Relaxed crystal structures

Cu2ZrTe2Se (C2/m), relaxed in r2SCAN:
{"group": "C2/m", "cell": {"a": 20.005, "b": 4.041, "c": 7.272, "beta": 98.59}, "sites": [["Cu", "4i", 0.0454, 0, 0.1577], ["Cu", "4i", 0.2866, 0, 0.5765], ["Zr", "4i", 0.3583, 0, 0.9505], ["Te", "4i", 0.2496, 0, 0.2191], ["Te", "4i", 0.4184, 0, 0.6299], ["Se", "4i", 0.0811, 0, 0.8536]]}

KYTe2 (R-3m), relaxed in r2SCAN:
{"group": "R-3m", "cell": {"a": 4.492, "c": 24.516}, "sites": [["K", "3a", 0, 0, 0], ["Y", "3b", 0, 0, 0.5], ["Te", "6c", 0, 0, 0.2366]]}

RbYTe2 (P63/mmc), relaxed in r2SCAN:
{"group": "P6_3/mmc", "cell": {"a": 4.512, "c": 17.056}, "sites": [["Y", "2a", 0, 0, 0], ["Rb", "2d", "1/3", "2/3", 0.75], ["Te", "4f", "1/3", "2/3", 0.1]]}

CaTe (P63/mmc), relaxed in r2SCAN:
{"group": "P6_3/mmc", "cell": {"a": 4.493, "c": 22.375}, "sites": [["Ca", "2a", 0, 0, 0], ["Ca", "4f", "1/3", "2/3", 0.6649], ["Te", "2b", 0, 0, 0.25], ["Te", "4f", "1/3", "2/3", 0.0826]]}

ZnBe2Te3 (P63mc), relaxed in r2SCAN:
{"group": "P6_3mc", "cell": {"a": 4.107, "c": 20.206}, "sites": [["Zn", "2a", 0, 0, 0], ["Be", "2b", "1/3", "2/3", 0.1688], ["Be", "2b", "1/3", "2/3", 0.8287], ["Te", "2a", 0, 0, 0.1302], ["Te", "2b", "1/3", "2/3", 0.29], ["Te", "2b", "1/3", "2/3", 0.9494]]}

ZnBe5Te6 (P3m1), relaxed in r2SCAN:
{"group": "P3m1", "cell": {"a": 4.051, "c": 19.937}, "sites": [["Zn", "1a", 0, 0, 0], ["Te", "1a", 0, 0, 0.1317], ["Be", "1b", "1/3", "2/3", 0.1716], ["Te", "1b", "1/3", "2/3", 0.2945], ["Be", "1c", "2/3", "1/3", 0.3347], ["Te", "1c", "2/3", "1/3", 0.4574], ["Be", "1a", 0, 0, 0.4979], ["Te", "1a", 0, 0, 0.6215], ["Be", "1c", "2/3", "1/3", 0.662], ["Te", "1c", "2/3", "1/3", 0.7847], ["Be", "1b", "1/3", "2/3", 0.8247], ["Te", "1b", "1/3", "2/3", 0.947]]}

ZnBe2Te3 (Cmc21), relaxed in r2SCAN:
{"group": "Cmc2_1", "cell": {"a": 12.274, "b": 7.091, "c": 6.746}, "sites": [["Zn", "4a", 0, 0.1718, 0.5], ["Be", "8b", 0.1694, 0.3365, -0.0015], ["Te", "8b", 0.1763, 0.3423, 0.3644], ["Te", "4a", 0, 0.1858, 0.8901]]}
